Relaxed structures: CdSe/Cd0.5625Mg0.4375S0.6875Se0.3125 on Zn0.125Cd0.875Se(001)

Each layer is strained to the substrate's lattice, and an alloy is one quasirandom cell.

Bulk Cd0.5625Mg0.4375S0.6875Se0.3125, strained in its (001) plane (9 Cd, 7 Mg, 11 S and 5 Se atoms), relaxed in r2SCAN+rVV10:
32
Lattice="8.5659 0 0 0 8.5659 0 0 0 11.0385" pbc="T T T"
Cd 4.317 0.012 0.701
Mg 4.288 4.281 0.738
Cd 8.531 4.322 0.816
Cd 8.549 8.514 0.787
S 2.212 4.275 2.038
S 2.174 0.008 2.089
S 6.327 4.281 2.132
S 6.405 0.002 2.201
Mg 6.398 2.169 3.431
Cd 2.22 6.412 3.43
Mg 6.341 6.399 3.398
Cd 2.157 2.155 3.461
S 8.509 2.229 4.748
S 4.336 2.154 4.816
S 4.348 6.409 4.837
Se 8.514 6.361 4.775
Mg 4.293 0.001 6.038
Cd 8.529 0.076 6.134
Mg 4.235 4.281 6.1
Mg 0.055 4.222 6.201
Se 6.401 4.225 7.515
S 2.175 4.282 7.464
Se 2.211 8.559 7.526
Se 6.328 0.047 7.6
Cd 2.241 2.209 8.97
Mg 6.341 2.168 9.023
Cd 2.168 6.349 8.998
Cd 6.414 6.39 9.027
Se 8.537 2.147 10.351
S 4.339 2.218 10.429
S 0.013 6.407 10.391
S 4.281 6.358 10.454

A superlattice of the two layers (38 Cd, 10 Mg, 18 S and 30 Se atoms), relaxed in r2SCAN:
96
Lattice="8.5659 0 0 0 8.5659 0 0 0 35.1853" pbc="T T T"
Cd 4.307 0.013 0.721
Cd 8.551 0.049 0.74
Cd 4.309 4.27 0.724
Cd 8.552 4.223 0.75
Se 2.151 0.014 2.26
Se 6.424 0.014 2.31
Se 2.154 4.271 2.266
Se 6.423 4.271 2.317
Cd 2.152 2.141 3.841
Cd 2.143 6.426 3.813
Cd 6.428 6.427 3.847
Cd 6.421 2.141 3.875
Se 0.013 2.141 5.405
Se 4.276 2.141 5.418
Se 0.013 6.426 5.391
Se 4.275 6.426 5.391
Cd 0.005 4.287 6.956
Cd 4.28 4.291 6.96
Cd 0.005 8.562 6.957
Cd 4.28 8.558 6.962
Se 2.141 4.286 8.519
Se 6.427 4.285 8.513
Se 2.141 8.564 8.519
Se 6.427 8.564 8.513
Cd 2.14 2.141 10.072
Cd 6.425 2.141 10.07
Cd 2.14 6.425 10.076
Cd 6.425 6.425 10.074
Se 0 2.138 11.632
Se 4.282 2.141 11.627
Se 0 6.429 11.632
Se 4.282 6.426 11.631
Cd 0.003 0 13.197
Cd 4.277 0.002 13.188
Cd 0.004 4.285 13.183
Cd 4.276 4.282 13.184
Se 6.418 0 14.743
Se 6.424 4.285 14.729
Se 2.144 0 14.761
Se 2.139 4.285 14.75
Cd 2.136 2.146 16.315
Cd 6.425 2.148 16.289
Cd 2.151 6.422 16.319
Cd 6.408 6.42 16.291
Se 8.549 6.431 17.847
Se 8.55 2.137 17.855
Se 4.293 2.199 17.853
Se 4.293 6.375 17.883
Cd 4.317 0.02 19.344
Mg 4.3 4.272 19.353
Cd 8.527 4.288 19.398
Cd 8.524 8.561 19.412
S 2.212 4.275 20.641
S 2.156 0.015 20.721
S 6.333 4.272 20.752
S 6.399 0.019 20.855
Mg 6.342 6.399 22.025
Cd 2.161 2.166 22.091
Mg 6.4 2.178 22.087
Cd 2.206 6.408 22.053
S 8.51 2.228 23.383
Se 8.504 6.35 23.408
S 4.337 2.161 23.455
S 4.345 6.406 23.457
Mg 4.3 -0.001 24.662
Mg 4.243 4.284 24.74
Cd 8.526 0.069 24.768
Mg 0.05 4.212 24.83
Se 6.402 4.222 26.148
S 2.172 4.285 26.084
Se 6.322 0.048 26.232
Se 2.218 8.558 26.15
Cd 2.237 2.214 27.598
Cd 2.166 6.347 27.63
Mg 6.335 2.167 27.657
Cd 6.408 6.388 27.665
Se 8.529 2.154 28.98
S 0.01 6.404 29.026
S 4.337 2.225 29.061
S 4.278 6.345 29.098
Cd 4.309 0.013 30.374
Mg 4.304 4.273 30.431
Cd 8.532 4.321 30.503
Cd 8.545 8.518 30.458
S 2.218 4.269 31.727
S 2.17 0.01 31.764
S 6.336 4.278 31.842
S 6.399 0.004 31.865
Mg 6.413 2.147 33.127
Cd 2.235 6.413 33.112
Mg 6.337 6.419 33.081
Cd 2.154 2.149 33.16
S 8.501 2.144 34.449
Se 8.512 6.417 34.45
S 4.353 2.142 34.483
S 4.358 6.424 34.517
